Relaxed surfaces of ZrNb3Fe2Mn6 (P3m1)

Miller indices refer to the conventional cell with roughly a = 5.0 Å, c = 8.1 Å. A slab's termination, or an adsorbate's site, needn't be the most stable one. Unless it was free, the lattice is the bulk crystal's, which may come from another functional.

A (0001) slab (8 Fe, 24 Mn, 12 Nb and 4 Zr atoms), relaxed in r2SCAN with the first 16 atoms held:
48
Lattice="5.0135 0 0 0 8.4786 0 0 0 29.5466" pbc="T T F"
Nb 2.507 1.352 12.927
Nb 0 5.591 12.927
Fe 2.507 4.214 13.493
Fe 0 8.454 13.493
Zr 0 2.84 14.014
Zr 2.507 7.079 14.014
Mn 1.248 0.733 15.535
Mn 3.765 0.733 15.535
Mn 2.507 2.78 15.533
Mn 1.259 4.973 15.535
Mn 3.755 4.973 15.535
Mn 0 7.019 15.533
Nb 0 2.855 17.018
Nb 2.507 7.094 17.018
Fe 2.507 4.223 17.509
Fe 0 8.462 17.509
Mn 2.507 2.793 7.448
Mn 0 7.032 7.448
Mn 1.255 0.737 7.456
Mn 3.758 0.737 7.456
Mn 1.251 4.976 7.456
Mn 3.762 4.976 7.456
Nb 0 2.851 8.918
Nb 2.507 7.091 8.918
Fe 2.507 4.226 9.452
Fe 0 8.465 9.452
Nb 2.507 1.378 10.008
Nb 0 5.617 10.008
Mn 0 1.434 11.447
Mn 1.258 3.483 11.447
Mn 3.755 3.483 11.447
Mn 2.507 5.673 11.447
Mn 1.249 7.722 11.447
Mn 3.765 7.722 11.447
Nb 2.507 1.354 18.028
Nb 0 5.593 18.028
Mn 0 1.415 19.523
Mn 1.258 3.47 19.498
Mn 3.756 3.47 19.498
Mn 2.507 5.655 19.523
Mn 1.249 7.71 19.498
Mn 3.765 7.71 19.498
Nb 2.507 1.376 20.866
Nb 0 5.616 20.866
Fe 2.507 4.186 21.531
Fe 0 8.425 21.531
Zr 0 2.824 21.992
Zr 2.507 7.063 21.992

A (10-10) slab (8 Fe, 24 Mn, 12 Nb and 4 Zr atoms, net moment 0.3 μB), relaxed in r2SCAN with the first 18 atoms held:
48
Lattice="5.0135 0 0 0 8.0329 0 0 0 30.5961" pbc="T T F"
Mn 1.248 2.053 12.425
Mn 3.765 2.053 12.425
Fe 0 0.013 13.187
Fe 0 4.029 13.171
Mn 1.246 6.008 13.924
Mn 3.768 6.008 13.924
Nb 2.507 3.54 14.539
Zr 2.507 0.536 14.56
Mn 0 2.056 14.617
Nb 0 4.566 16.043
Mn 2.507 6.021 15.979
Nb 0 7.486 16.05
Mn 1.259 2.061 16.664
Mn 3.755 2.061 16.664
Fe 2.507 0.021 17.426
Fe 2.507 4.037 17.41
Mn 1.261 6.016 18.163
Mn 3.753 6.016 18.163
Mn 2.507 6 7.332
Nb 0 7.405 7.727
Nb 0 4.574 7.766
Mn 1.241 2.026 8.088
Mn 3.773 2.026 8.088
Fe 2.507 4.019 8.938
Fe 2.507 8.02 8.963
Mn 1.278 5.998 9.687
Mn 3.735 5.998 9.687
Zr 0 0.537 10.338
Nb 0 3.521 10.341
Mn 2.507 2.053 10.355
Mn 0 6.017 11.739
Nb 2.507 4.552 11.81
Nb 2.507 7.491 11.805
Zr 0 0.53 18.806
Nb 0 3.541 18.791
Mn 2.507 2.051 18.862
Nb 2.507 4.581 20.216
Mn 0 6.045 20.214
Nb 2.507 7.494 20.304
Mn 1.242 2.023 20.931
Mn 3.771 2.023 20.931
Fe 0 4.036 21.559
Fe 0 0.038 21.67
Mn 1.266 6.017 22.439
Mn 3.748 6.017 22.439
Nb 2.507 3.508 22.766
Zr 2.507 0.532 23.066
Mn 0 2.12 23.224

A (10-11) slab (12 Fe, 36 Mn, 18 Nb and 6 Zr atoms), relaxed in r2SCAN with the first 30 atoms held:
72
Lattice="9.4691 0 0 -2.6407 9.4895 0 0 0 25.8906" pbc="T T F"
Mn 7.21 0.847 10.753
Mn 6.549 3.157 10.79
Mn 5.89 5.592 10.753
Mn 5.229 7.901 10.79
Nb -0.129 2.718 11.3
Nb -1.449 7.463 11.3
Mn 1.754 0.693 11.989
Zr 4.594 1.39 11.96
Mn 0.433 5.438 11.989
Zr 3.274 6.135 11.96
Fe 8.884 0.024 12.336
Fe 7.564 4.768 12.336
Nb 2.348 3.419 12.678
Mn 5.227 4.108 12.683
Nb 1.028 8.163 12.678
Mn 3.907 8.852 12.683
Nb 7.143 2.086 13.39
Nb 5.822 6.83 13.39
Mn 0.434 1.642 13.878
Mn -0.222 3.962 13.918
Mn -0.886 6.387 13.878
Mn -1.542 8.706 13.918
Fe 2.823 0.993 14.229
Fe 1.503 5.738 14.229
Mn 5.215 0.322 14.59
Mn 4.556 2.757 14.553
Mn 3.894 5.067 14.59
Mn 3.236 7.502 14.553
Nb 6.686 4.628 15.1
Nb 5.365 9.373 15.1
Nb 2.416 0.715 7.904
Nb 1.096 5.46 7.904
Mn 3.131 3.489 8.048
Mn 1.811 8.234 8.048
Zr 5.851 4.194 8.208
Zr 4.531 8.939 8.208
Fe 0.721 2.813 8.566
Fe -0.599 7.558 8.566
Mn 7.773 2.235 8.721
Mn 6.453 6.979 8.721
Nb 4.961 1.485 9.004
Nb 3.641 6.23 9.004
Nb 0.284 0.198 9.666
Nb -1.037 4.943 9.666
Mn 2.448 2.056 10.147
Mn 1.788 4.418 10.105
Mn 1.128 6.801 10.147
Mn 0.467 9.163 10.105
Fe 4.175 3.829 10.407
Fe 2.855 8.574 10.407
Zr 1.948 3.296 15.741
Zr 0.628 8.041 15.741
Mn 8.563 2.592 15.817
Mn 7.243 7.337 15.817
Fe 6.229 1.923 16.154
Fe 4.909 6.668 16.154
Mn 3.902 1.291 16.491
Mn 2.582 6.035 16.491
Nb 1.024 0.563 16.568
Nb -0.297 5.308 16.568
Nb 4.532 3.933 17.046
Nb 3.212 8.677 17.046
Mn 7.201 3.596 17.748
Mn 5.881 8.341 17.748
Mn 7.901 1.125 17.836
Mn 6.581 5.87 17.836
Fe 0.229 3.019 17.948
Fe -1.091 7.763 17.948
Mn 2.567 2.271 18.433
Mn 2.033 4.7 18.393
Mn 1.246 7.015 18.433
Mn 0.712 9.445 18.393

A (01-11) slab (12 Fe, 36 Mn, 18 Nb and 6 Zr atoms), relaxed in r2SCAN with the first 24 atoms held:
72
Lattice="9.4691 0 0 2.6683 9.4817 0 0 0 25.8687" pbc="T T F"
Zr 8.583 0.161 11.303
Zr 9.917 4.902 11.303
Nb 3.86 1.485 11.974
Mn 1.068 2.155 12.02
Nb 5.194 6.225 11.974
Mn 2.403 6.896 12.02
Fe 8.146 2.846 12.342
Fe 9.48 7.587 12.342
Mn 5.757 3.516 12.653
Nb 2.996 4.172 12.716
Mn 7.091 8.256 12.653
Nb 4.331 8.913 12.716
Nb 6.337 0.799 13.359
Nb 7.671 5.54 13.359
Mn 9.216 1.207 13.914
Mn 9.879 3.642 13.95
Mn 10.55 5.948 13.914
Mn 11.213 8.382 13.95
Fe 2.083 1.88 14.236
Fe 3.418 6.621 14.236
Mn 3.767 0.13 14.535
Mn 5.101 4.871 14.535
Mn 4.422 2.558 14.565
Mn 5.756 7.299 14.565
Zr 1.634 2.1 7.639
Zr 2.968 6.84 7.639
Mn 3.753 4.055 8.06
Mn 5.087 8.796 8.06
Nb 6.357 3.418 8.415
Nb 7.691 8.159 8.415
Fe 9.427 0.012 8.595
Mn 6.993 0.634 8.599
Fe 10.761 4.752 8.595
Mn 8.327 5.375 8.599
Nb 4.23 1.347 9.035
Nb 5.564 6.087 9.035
Nb 8.96 2.683 9.609
Nb 10.294 7.423 9.609
Mn 1.711 0.819 10.106
Mn 2.374 3.138 10.074
Mn 3.045 5.56 10.106
Mn 3.708 7.879 10.074
Fe 4.712 3.797 10.441
Fe 6.046 8.538 10.441
Mn 6.413 2.013 10.738
Mn 7.747 6.754 10.738
Mn 7.091 4.467 10.777
Mn 8.425 9.208 10.777
Zr 7.249 3.005 15.109
Zr 8.583 7.746 15.109
Nb 2.558 4.314 15.742
Nb 3.892 9.055 15.742
Mn 7.843 0.269 15.829
Mn 9.178 5.01 15.829
Fe 5.473 0.964 16.179
Fe 6.807 5.705 16.179
Mn 3.102 1.59 16.458
Mn 4.436 6.331 16.458
Nb 9.851 2.282 16.576
Nb 11.186 7.023 16.576
Nb 5.018 3.701 17.038
Nb 6.352 8.442 17.038
Mn 7.204 1.776 17.833
Mn 7.809 4.066 17.827
Mn 8.539 6.517 17.833
Mn 9.143 8.806 17.827
Fe 10.351 4.63 17.874
Fe 11.685 9.37 17.874
Mn 1.876 0.588 18.432
Mn 2.63 2.911 18.394
Mn 3.21 5.329 18.432
Mn 3.964 7.652 18.394

A (11-22) slab (12 Fe, 36 Mn, 18 Nb and 6 Zr atoms, net moment 0.1 μB), relaxed in r2SCAN with the first 24 atoms held:
72
Lattice="8.4786 0 0 -0.0154 9.4691 0 0 0 27.0124" pbc="T T F"
Nb 5.608 2.322 11.792
Nb 7.111 7.119 11.753
Mn 0.743 9.037 12.042
Mn 4.982 9.029 12.03
Fe 0.001 1.905 12.052
Mn 3.491 4.246 12.075
Mn 7.73 4.241 12.066
Fe 4.249 6.639 12.053
Nb 2.875 1.454 12.334
Zr 1.384 6.197 12.328
Mn 7.052 0.219 13.104
Mn 5.684 4.909 13.133
Nb 1.369 3.649 13.919
Nb 2.872 8.446 13.88
Mn 0.758 0.887 14.156
Mn 4.998 0.895 14.169
Fe 4.24 3.232 14.179
Mn 3.491 5.568 14.192
Mn 7.73 5.573 14.201
Fe 0.01 7.966 14.179
Nb 7.114 2.781 14.46
Zr 5.623 7.525 14.455
Mn 2.813 1.547 15.231
Mn 1.444 6.236 15.259
Mn 7.796 1.731 7.609
Mn 0.905 6.394 7.631
Mn 4.772 6.457 7.604
Mn 3.391 1.522 7.65
Nb 7.047 4.505 7.711
Fe 4.333 4.018 7.848
Nb 5.688 9.219 7.797
Fe 8.461 8.832 7.854
Zr 1.388 3.642 8.102
Nb 2.871 8.39 8.314
Mn 5.692 2.276 8.822
Mn 7.029 7.033 8.76
Nb 1.361 1.053 9.695
Nb 2.86 5.823 9.674
Fe 4.239 0.622 9.931
Mn 3.478 2.947 9.883
Mn 7.737 2.921 9.914
Fe 0.025 5.324 9.883
Mn 0.705 7.712 9.888
Mn 4.996 7.701 9.915
Nb 7.106 0.173 10.227
Zr 5.615 4.896 10.212
Mn 1.442 3.601 11.001
Mn 2.797 8.377 11.011
Nb 7.121 0.279 16.034
Nb 5.609 4.948 16.005
Mn 0.752 2.229 16.287
Mn 5.002 2.212 16.291
Fe -0.008 4.538 16.288
Mn 3.515 6.918 16.336
Mn 7.736 6.907 16.309
Fe 4.281 9.3 16.36
Nb 2.855 4.096 16.587
Zr 1.402 8.837 16.615
Mn 7.019 2.849 17.337
Mn 5.721 7.558 17.396
Nb 2.885 1.652 18.058
Nb 1.367 6.207 18.059
Fe 8.464 1.087 18.313
Fe 4.277 5.78 18.371
Mn 0.7 3.549 18.513
Mn 4.952 3.469 18.498
Nb 7.054 5.399 18.453
Mn 3.51 8.238 18.554
Mn 7.818 8.16 18.559
Zr 5.66 0.693 18.703
Mn 2.772 4.175 19.706
Mn 1.53 9.16 19.752

A (11-20) slab (12 Fe, 36 Mn, 18 Nb and 6 Zr atoms, net moment 4.1 μB), relaxed in r2SCAN with the first 24 atoms held:
72
Lattice="8.0329 0 0 0.0163 8.4786 0 0 0 28.7947" pbc="T T F"
Zr 0.52 1.383 12.514
Nb 3.524 1.362 12.514
Mn 6.005 2.801 12.514
Fe 4.02 4.233 12.514
Fe 8.038 4.249 12.514
Mn 2.047 5.68 12.514
Nb 4.558 7.105 12.514
Nb 7.478 7.112 12.514
Mn 5.992 0.747 13.774
Mn 2.045 3.487 13.762
Mn 6 4.986 13.759
Mn 2.053 7.726 13.772
Fe 8.029 0.01 15.02
Mn 2.039 1.44 15.02
Nb 4.55 2.866 15.02
Nb 7.469 2.873 15.02
Zr 0.528 5.622 15.02
Nb 3.532 5.602 15.02
Mn 6.013 7.041 15.02
Fe 4.029 8.472 15.02
Mn 5.992 0.747 16.266
Mn 2.045 3.487 16.279
Mn 6 4.986 16.281
Mn 2.053 7.726 16.268
Mn 6.018 2.75 7.34
Mn 1.978 5.76 7.306
Zr 0.542 1.34 7.514
Fe 3.999 4.231 7.559
Fe 7.997 4.271 7.626
Nb 3.616 1.37 7.79
Nb 4.477 7.093 7.774
Nb 7.465 7.116 7.754
Mn 6.016 0.723 8.659
Mn 2.012 3.512 8.725
Mn 5.98 4.931 8.749
Mn 2.041 7.754 8.667
Fe 0.003 0.019 9.995
Mn 2.027 1.443 10.002
Nb 7.5 2.844 9.963
Zr 0.523 5.615 10.026
Nb 3.533 5.605 10.043
Mn 6.013 7.037 10.036
Nb 4.553 2.863 10.05
Fe 4.028 8.476 10.066
Mn 6.015 0.756 11.244
Mn 2.036 7.725 11.248
Mn 2.046 3.475 11.261
Mn 6.001 4.993 11.273
Zr 0.523 1.382 17.502
Nb 3.531 1.354 17.47
Mn 6.014 2.8 17.484
Fe 4.016 4.239 17.501
Fe 8.04 4.256 17.542
Mn 2.032 5.684 17.512
Nb 4.562 7.096 17.478
Nb 7.494 7.103 17.518
Mn 6.037 0.711 18.8
Mn 6.017 4.972 18.836
Mn 2 7.73 18.824
Mn 2.023 3.525 18.857
Nb 4.521 2.841 19.803
Nb 3.538 5.622 19.848
Fe 4.011 0.026 19.871
Nb 7.51 2.852 19.892
Fe 8.025 0.03 20.001
Zr 0.475 5.63 20.043
Mn 2.021 1.491 20.141
Mn 5.98 7.003 20.175
Mn 5.952 1.037 21.417
Mn 2.177 7.531 21.446
Mn 2.262 3.803 21.51
Mn 5.861 4.513 21.49

A (01-12) slab (8 Fe, 24 Mn, 12 Nb and 4 Zr atoms, net moment 1 μB), relaxed in r2SCAN with the first 18 atoms held:
48
Lattice="5.0135 0 0 0 11.6909 0 0 0 26.3601" pbc="T T F"
Zr 2.507 4.799 11.133
Mn 0 8.605 11.221
Fe 2.507 0.322 11.709
Fe 0 6.156 11.699
Mn 0 3.712 12.195
Nb 2.507 7.545 12.234
Mn 1.261 10.104 12.626
Mn 3.753 10.104 12.626
Nb 0 0.949 13.034
Nb 2.507 2.746 13.326
Mn 1.248 5.304 13.703
Mn 3.765 5.304 13.703
Zr 0 7.879 14.046
Mn 2.507 11.685 14.134
Fe 0 3.402 14.622
Fe 2.507 9.236 14.612
Mn 2.507 6.792 15.108
Nb 0 10.625 15.147
Nb 2.507 8.406 7.782
Mn 1.251 10.863 7.769
Mn 3.763 10.863 7.769
Mn 2.507 5.481 8.13
Zr 0 1.874 8.248
Fe 0 9.022 8.815
Fe 2.507 3.145 8.88
Mn 2.507 0.67 9.231
Nb 0 4.474 9.454
Mn 1.252 7.04 9.657
Mn 3.762 7.04 9.657
Nb 2.507 9.633 10.201
Nb 0 11.384 10.377
Mn 1.253 2.22 10.793
Mn 3.76 2.22 10.793
Mn 1.249 1.477 15.521
Mn 3.765 1.477 15.521
Nb 2.507 4.03 15.952
Nb 0 5.741 16.165
Mn 1.245 8.358 16.638
Mn 3.768 8.358 16.638
Zr 2.507 10.926 16.956
Mn 0 3.016 17.101
Fe 0 0.552 17.46
Fe 2.507 6.389 17.533
Nb 2.507 2.009 17.88
Mn 0 9.875 18.203
Mn 1.268 4.497 18.563
Mn 3.745 4.497 18.563
Nb 0 6.954 18.561

A (10-12) slab (8 Fe, 24 Mn, 12 Nb and 4 Zr atoms, net moment 2.8 μB), relaxed in r2SCAN with the first 19 atoms held:
48
Lattice="5.0135 0 0 0 11.6685 0 0 0 26.29" pbc="T T F"
Mn 0 5.873 10.941
Fe 2.507 2.435 11.393
Fe 0 8.28 11.381
Mn 0 10.684 11.84
Nb 2.507 6.95 11.967
Mn 1.259 4.39 12.352
Mn 3.755 4.39 12.352
Zr 0 1.796 12.717
Nb 2.507 11.638 12.953
Mn 1.246 9.093 13.337
Mn 3.768 9.093 13.337
Nb 0 6.562 13.745
Mn 2.507 2.799 13.86
Fe 2.507 5.205 14.3
Fe 0 11.028 14.311
Mn 2.507 7.609 14.758
Nb 0 3.875 14.885
Mn 1.248 1.315 15.27
Mn 3.765 1.315 15.27
Mn 1.219 3.414 7.404
Mn 3.795 3.414 7.404
Mn 2.507 8.84 7.766
Nb 0 0.966 8.114
Fe 0 5.325 8.521
Fe 2.507 11.214 8.526
Mn 2.507 1.991 8.89
Nb 0 9.983 9.152
Mn 1.247 7.48 9.413
Mn 3.767 7.48 9.413
Zr 2.507 4.843 9.72
Nb 0 3.042 10.054
Mn 1.262 0.478 10.468
Mn 3.752 0.478 10.468
Nb 2.507 9.644 10.805
Zr 2.507 10.376 15.641
Nb 0 8.558 15.865
Mn 1.254 6.053 16.238
Mn 3.76 6.053 16.238
Nb 2.507 3.541 16.577
Mn 0 11.439 16.841
Fe 0 2.193 17.28
Fe 2.507 7.937 17.303
Nb 2.507 0.914 17.627
Mn 0 4.582 17.825
Mn 1.256 9.902 18.255
Mn 3.758 9.902 18.255
Nb 2.507 5.516 18.452
Zr 0 7.349 18.554
